Relaxed structures: P63/mmc Zr(10-11) on P63/mcm Ti5Si3(10-10)

4 cells of Zr(10-11) on 2 of Ti5Si3(10-10), with [01-1-1] along [1-210]; the film is strained by +4.1% and −3.8% in the plane and −0.4% along its normal. The learned potential PET-MAD placed the film on the substrate, for up to three pairs of terminations. DFT then relaxed up to 6 Å on each side of the interface, with the rest of the substrate held and the rest of the film rigid, and the same atoms of each slab alone.

The interface (Si24Ti40Zr40), relaxed in r2SCAN+rVV10:
104
Lattice="0 7.44 0 -10.207 0 0 0 0 38.4" pbc="T T F"
Si -8.942 2.916 7.652
Si -3.839 2.916 7.652
Si -6.37 4.53 7.653
Si -1.266 4.53 7.653
Ti -6.388 1.917 7.756
Ti -1.284 1.917 7.756
Ti -8.926 5.529 7.755
Ti -3.823 5.529 7.755
Ti -8.932 0.944 9.235
Ti -3.829 0.944 9.235
Ti -6.378 6.496 9.236
Ti -1.275 6.496 9.236
Ti -7.655 3.721 9.797
Ti -5.104 3.72 9.804
Ti -2.551 3.721 9.797
Ti 0 3.72 9.804
Si -6.381 1.449 10.186
Si -1.277 1.449 10.186
Si -8.931 5.991 10.185
Si -3.827 5.991 10.185
Si -8.929 2.254 11.561
Si -3.825 2.254 11.561
Si -6.379 5.185 11.563
Si -1.275 5.185 11.563
Ti -7.655 0 11.953
Ti -5.104 0 11.954
Ti -2.551 0 11.953
Ti 0 0 11.954
Ti -6.379 2.79 12.47
Ti -1.276 2.79 12.47
Ti -8.931 4.65 12.47
Ti -3.828 4.65 12.47
Si -6.378 0.812 14.084
Si -1.273 0.813 14.082
Ti -8.928 1.871 14.092
Ti -3.828 1.871 14.089
Ti -6.38 5.571 14.088
Ti -1.278 5.569 14.095
Si -8.933 6.626 14.087
Si -3.831 6.631 14.079
Ti -6.382 2.786 15.688
Ti -1.277 2.797 15.675
Ti -3.836 4.648 15.67
Ti -8.937 4.654 15.699
Ti -7.657 0.002 16.214
Ti -5.104 0.002 16.21
Ti -2.553 0.004 16.2
Ti -0.002 7.434 16.213
Si -8.946 2.281 16.612
Si -3.815 2.298 16.615
Si -6.378 5.151 16.604
Si -1.299 5.152 16.627
Si -6.385 1.458 17.994
Si -1.284 1.462 17.967
Si -8.936 5.983 18.009
Si -3.814 5.981 17.959
Ti -7.653 3.718 18.45
Ti -5.092 3.725 18.487
Ti -0.016 3.72 18.487
Ti -2.567 3.73 18.551
Ti -8.937 0.966 18.847
Ti -3.834 0.955 18.805
Ti -6.375 6.476 18.809
Ti -1.272 6.479 18.846
Zr -6.386 1.162 20.731
Zr -1.259 1.266 20.676
Zr -3.772 6.298 20.657
Zr -9.014 6.201 20.76
Zr -8.839 3.082 21.034
Zr -6.142 4.619 21.119
Zr -1.397 4.483 21.312
Zr -3.837 2.668 21.378
Zr -8.936 1.089 23.161
Zr -1.271 6.757 23.25
Zr -6.346 2.88 23.352
Zr -3.827 4.874 23.413
Zr -4.29 0.519 23.585
Zr -1.643 2.389 23.645
Zr -6.84 6.191 23.637
Zr -9.323 4.307 23.658
Zr -6.734 0.983 25.719
Zr -4.182 2.843 25.719
Zr -1.631 4.703 25.719
Zr -9.286 6.563 25.719
Zr -2.114 0.375 26.087
Zr -9.769 2.235 26.087
Zr -7.217 4.095 26.087
Zr -4.665 5.955 26.087
Zr -4.597 0.796 28.171
Zr -2.045 2.656 28.171
Zr -9.7 4.516 28.171
Zr -7.149 6.376 28.171
Zr -10.118 0.237 28.583
Zr -7.566 2.097 28.583
Zr -5.014 3.957 28.583
Zr -2.463 5.817 28.583
Zr -2.486 0.728 30.534
Zr -10.141 2.588 30.534
Zr -7.59 4.448 30.534
Zr -5.038 6.308 30.534
Zr -7.939 0.146 30.84
Zr -5.387 2.006 30.84
Zr -2.836 3.866 30.84
Zr -0.284 5.726 30.84

The strained slab of P63/mmc Zr(10-11) alone (Zr40), relaxed in r2SCAN+rVV10:
40
Lattice="0 7.44 0 -10.207 0 0 0 0 23.04" pbc="T T F"
Zr -0.822 1.296 6.568
Zr -8.477 3.156 6.569
Zr -5.925 5.017 6.568
Zr -3.374 6.877 6.569
Zr -6.401 0.653 6.874
Zr -3.849 2.513 6.874
Zr -1.298 4.373 6.874
Zr -8.953 6.233 6.874
Zr -8.945 1.164 8.859
Zr -6.393 3.024 8.859
Zr -3.841 4.884 8.859
Zr -1.289 6.744 8.859
Zr -4.358 0.55 9.216
Zr -1.807 2.41 9.216
Zr -9.462 4.27 9.217
Zr -6.91 6.13 9.217
Zr -6.762 0.955 11.335
Zr -4.21 2.815 11.335
Zr -1.658 4.675 11.335
Zr -9.313 6.535 11.335
Zr -2.141 0.347 11.704
Zr -9.796 2.207 11.704
Zr -7.245 4.067 11.704
Zr -4.693 5.927 11.704
Zr -4.624 0.768 13.788
Zr -2.072 2.628 13.788
Zr -9.728 4.488 13.788
Zr -7.176 6.348 13.788
Zr -10.146 0.209 14.2
Zr -7.594 2.069 14.2
Zr -5.042 3.929 14.2
Zr -2.49 5.789 14.2
Zr -2.514 0.7 16.15
Zr -10.169 2.56 16.15
Zr -7.617 4.42 16.15
Zr -5.065 6.28 16.15
Zr -7.966 0.119 16.457
Zr -5.415 1.979 16.457
Zr -2.863 3.838 16.457
Zr -0.311 5.699 16.457

The interface (Si24Ti40Zr40), relaxed in r2SCAN+rVV10:
104
Lattice="0 7.44 0 -10.207 0 0 0 0 38.4" pbc="T T F"
Si -8.931 2.251 7.539
Si -3.827 2.251 7.539
Si -6.381 5.204 7.538
Si -1.277 5.204 7.538
Ti -7.657 0.009 7.909
Ti -5.103 0.006 7.907
Ti -2.553 0.009 7.909
Ti 0 0.006 7.907
Ti -6.374 2.777 8.396
Ti -1.27 2.777 8.396
Ti -8.929 4.681 8.381
Ti -3.825 4.681 8.381
Si -6.377 0.818 10.041
Si -1.274 0.818 10.041
Si -8.933 6.625 10.039
Si -3.829 6.625 10.039
Ti -8.93 1.898 10.076
Ti -3.826 1.898 10.076
Ti -6.382 5.544 10.076
Ti -1.278 5.544 10.076
Ti -6.381 2.793 11.656
Ti -1.277 2.793 11.656
Ti -8.933 4.647 11.653
Ti -3.83 4.647 11.653
Ti -7.655 0.001 12.183
Ti -5.103 0 12.184
Ti -2.552 0.001 12.183
Ti 0.001 0 12.184
Si -8.931 2.261 12.564
Si -3.828 2.261 12.564
Si -6.379 5.179 12.564
Si -1.276 5.179 12.564
Si -6.379 1.459 13.954
Si -1.276 1.459 13.954
Si -8.931 5.981 13.954
Si -3.828 5.981 13.954
Ti -7.657 3.721 14.337
Ti -5.11 3.721 14.332
Ti -2.557 3.719 14.329
Ti -0.001 3.721 14.325
Ti -8.935 0.934 14.879
Ti -3.832 0.936 14.889
Ti -6.385 6.505 14.884
Ti -1.273 6.506 14.877
Ti -6.391 1.846 16.479
Ti -1.293 1.848 16.477
Si -8.951 2.959 16.486
Si -3.844 2.97 16.485
Si -6.382 4.483 16.498
Si -1.274 4.479 16.47
Ti -8.937 5.594 16.482
Ti -3.833 5.606 16.479
Ti -8.953 0.878 17.856
Ti -3.835 0.923 17.906
Ti -1.277 6.539 17.859
Ti -6.394 6.55 17.892
Ti -2.544 3.73 18.645
Ti -7.697 3.719 18.681
Ti -5.101 3.736 18.684
Ti -0.044 3.716 18.676
Si -1.292 1.408 19.041
Si -3.831 6.058 19.043
Si -6.408 1.42 19.059
Si -8.95 6.014 19.078
Zr -8.952 1.08 20.684
Zr -1.301 6.482 20.721
Zr -3.961 1.009 20.804
Zr -6.444 6.232 20.777
Zr -6.433 2.995 21.291
Zr -3.746 4.596 21.279
Zr -1.342 2.691 21.43
Zr -9.099 4.538 21.411
Zr -6.298 1.042 23.347
Zr -8.889 6.772 23.345
Zr -3.77 2.801 23.447
Zr -1.302 4.895 23.462
Zr -1.733 0.516 23.619
Zr -9.265 2.375 23.671
Zr -4.345 6.212 23.655
Zr -6.818 4.334 23.796
Zr -4.195 0.997 25.798
Zr -1.643 2.857 25.798
Zr -9.299 4.717 25.798
Zr -6.747 6.577 25.798
Zr -9.781 0.389 26.167
Zr -7.23 2.249 26.167
Zr -4.678 4.109 26.167
Zr -2.126 5.969 26.167
Zr -2.058 0.81 28.251
Zr -9.713 2.67 28.251
Zr -7.161 4.53 28.251
Zr -4.609 6.39 28.251
Zr -7.579 0.251 28.663
Zr -5.027 2.111 28.663
Zr -2.475 3.971 28.663
Zr -10.131 5.831 28.663
Zr -10.154 0.742 30.613
Zr -7.602 2.602 30.613
Zr -5.05 4.462 30.613
Zr -2.499 6.322 30.613
Zr -5.4 0.16 30.92
Zr -2.848 2.02 30.92
Zr -0.296 3.88 30.92
Zr -7.952 5.74 30.92

The interface (Si24Ti40Zr40), relaxed in r2SCAN+rVV10:
104
Lattice="0 7.44 0 -10.207 0 0 0 0 36" pbc="T T F"
Ti -8.931 1.011 6.501
Ti -3.827 1.011 6.501
Ti -6.381 6.434 6.501
Ti -1.278 6.434 6.501
Ti -10.205 3.72 6.929
Ti -7.658 3.722 6.926
Ti -5.101 3.72 6.929
Ti -2.555 3.722 6.926
Si -6.378 1.453 7.145
Si -1.275 1.453 7.145
Si -8.932 5.988 7.149
Si -3.828 5.988 7.149
Si -8.929 2.285 8.691
Si -3.825 2.285 8.691
Si -6.378 5.155 8.69
Si -1.275 5.155 8.69
Ti -7.655 0 8.987
Ti -5.104 0.001 8.989
Ti -2.551 0 8.987
Ti 0 0.001 8.989
Ti -6.379 2.781 9.572
Ti -1.276 2.781 9.572
Ti -8.931 4.658 9.572
Ti -3.828 4.658 9.572
Si -6.379 0.802 11.159
Si -1.276 0.802 11.159
Ti -8.931 1.86 11.159
Ti -3.828 1.86 11.159
Ti -6.379 5.58 11.159
Ti -1.276 5.58 11.159
Si -8.931 6.638 11.159
Si -3.828 6.638 11.159
Ti -6.368 2.801 12.743
Ti -1.265 2.792 12.763
Ti -8.918 4.641 12.756
Ti -3.814 4.64 12.75
Ti -5.101 0.003 13.28
Ti 0 0.007 13.292
Ti -7.659 7.428 13.284
Ti -2.546 7.437 13.29
Si -8.918 2.263 13.703
Si -3.818 2.257 13.69
Si -6.364 5.181 13.694
Si -1.251 5.174 13.7
Si -6.394 1.454 15.006
Si -8.95 5.973 15.038
Si -3.845 5.982 15.024
Si -1.284 1.464 15.051
Ti -10.205 3.695 15.531
Ti -7.649 3.737 15.486
Ti -5.105 3.7 15.458
Ti -2.556 3.734 15.463
Ti -8.934 0.928 16.008
Ti -3.825 0.946 16.018
Ti -6.39 6.487 16.015
Ti -1.282 6.516 16.007
Ti -6.347 1.745 17.459
Ti -1.21 1.784 17.548
Ti -8.962 5.633 17.509
Ti -3.778 5.724 17.507
Si -8.819 2.916 17.7
Si -3.894 3.008 17.654
Si -6.274 4.442 17.687
Si -1.376 4.526 17.656
Zr -5.872 6.677 19.316
Zr -3.343 0.968 19.382
Zr -0.884 6.491 19.476
Zr -8.493 0.833 19.561
Zr -0.299 3.267 19.829
Zr -8.009 4.723 19.85
Zr -5.728 2.703 19.961
Zr -3.104 4.291 19.962
Zr -0.804 1.122 21.886
Zr -3.306 6.743 21.99
Zr -8.338 2.856 22.094
Zr -5.846 4.827 22.069
Zr -6.296 0.484 22.249
Zr -3.698 2.433 22.336
Zr -8.93 6.246 22.325
Zr -1.145 4.371 22.439
Zr -8.77 1.017 24.437
Zr -6.218 2.877 24.437
Zr -3.666 4.737 24.437
Zr -1.115 6.597 24.437
Zr -4.149 0.409 24.806
Zr -1.597 2.269 24.806
Zr -9.253 4.129 24.806
Zr -6.701 5.989 24.806
Zr -6.632 0.831 26.89
Zr -4.08 2.691 26.89
Zr -1.529 4.551 26.89
Zr -9.184 6.411 26.89
Zr -1.947 0.272 27.302
Zr -9.602 2.132 27.302
Zr -7.05 3.992 27.302
Zr -4.498 5.852 27.302
Zr -4.521 0.763 29.252
Zr -1.97 2.623 29.252
Zr -9.625 4.483 29.252
Zr -7.073 6.343 29.252
Zr -9.975 0.181 29.559
Zr -7.423 2.041 29.559
Zr -4.871 3.901 29.559
Zr -2.319 5.761 29.559
